Relaxed crystal structures

Tb3InN (Pm-3m), relaxed in PBE:
{"group": "Pm-3m", "cell": {"a": 4.848}, "sites": [["Tb", "3c", 0, 0.5, 0.5], ["In", "1a", 0, 0, 0], ["N", "1b", 0.5, 0.5, 0.5]]}

Lu3InN (Pm-3m), relaxed in PBE:
{"group": "Pm-3m", "cell": {"a": 4.685}, "sites": [["Lu", "3c", 0, 0.5, 0.5], ["In", "1a", 0, 0, 0], ["N", "1b", 0.5, 0.5, 0.5]]}

LuIr3B (Pm-3m), relaxed in PBE:
{"group": "Pm-3m", "cell": {"a": 4.195}, "sites": [["Ir", "3c", 0, 0.5, 0.5], ["Lu", "1a", 0, 0, 0], ["B", "1b", 0.5, 0.5, 0.5]]}

LuPt3B (Pm-3m), relaxed in PBE:
{"group": "Pm-3m", "cell": {"a": 4.307}, "sites": [["Pt", "3c", 0, 0.5, 0.5], ["Lu", "1a", 0, 0, 0], ["B", "1b", 0.5, 0.5, 0.5]]}

Lu3AuN (Pm-3m), relaxed in PBE:
{"group": "Pm-3m", "cell": {"a": 4.631}, "sites": [["Lu", "3c", 0, 0.5, 0.5], ["Au", "1a", 0, 0, 0], ["N", "1b", 0.5, 0.5, 0.5]]}

Hf3AuN (Pm-3m), relaxed in PBE:
{"group": "Pm-3m", "cell": {"a": 4.411}, "sites": [["Hf", "3c", 0, 0.5, 0.5], ["Au", "1a", 0, 0, 0], ["N", "1b", 0.5, 0.5, 0.5]]}

Hf3PtN (Pm-3m), relaxed in PBE:
{"group": "Pm-3m", "cell": {"a": 4.38}, "sites": [["Hf", "3c", 0, 0.5, 0.5], ["Pt", "1a", 0, 0, 0], ["N", "1b", 0.5, 0.5, 0.5]]}

Hf3BiN (Pm-3m), relaxed in PBE:
{"group": "Pm-3m", "cell": {"a": 4.539}, "sites": [["Hf", "3c", 0, 0.5, 0.5], ["Bi", "1a", 0, 0, 0], ["N", "1b", 0.5, 0.5, 0.5]]}

Hf3InN (Pm-3m), relaxed in PBE:
{"group": "Pm-3m", "cell": {"a": 4.476}, "sites": [["Hf", "3c", 0, 0.5, 0.5], ["In", "1a", 0, 0, 0], ["N", "1b", 0.5, 0.5, 0.5]]}

ScIr3B (Pm-3m), relaxed in PBE:
{"group": "Pm-3m", "cell": {"a": 4.142}, "sites": [["Ir", "3c", 0, 0.5, 0.5], ["Sc", "1a", 0, 0, 0], ["B", "1b", 0.5, 0.5, 0.5]]}

Lu3BiN (Pm-3m), relaxed in PBE:
{"group": "Pm-3m", "cell": {"a": 4.727}, "sites": [["Lu", "3c", 0, 0.5, 0.5], ["Bi", "1a", 0, 0, 0], ["N", "1b", 0.5, 0.5, 0.5]]}

HfIr3B (Pm-3m), relaxed in PBE:
{"group": "Pm-3m", "cell": {"a": 4.163}, "sites": [["Ir", "3c", 0, 0.5, 0.5], ["Hf", "1a", 0, 0, 0], ["B", "1b", 0.5, 0.5, 0.5]]}

Hf3AuN (R-3c), relaxed in PBE:
{"group": "R-3c", "cell": {"a": 6.268, "c": 15.125}, "sites": [["Hf", "18e", 0.4618, 0, 0.25], ["Au", "6a", 0, 0, 0.25], ["N", "6b", 0, 0, 0]]}
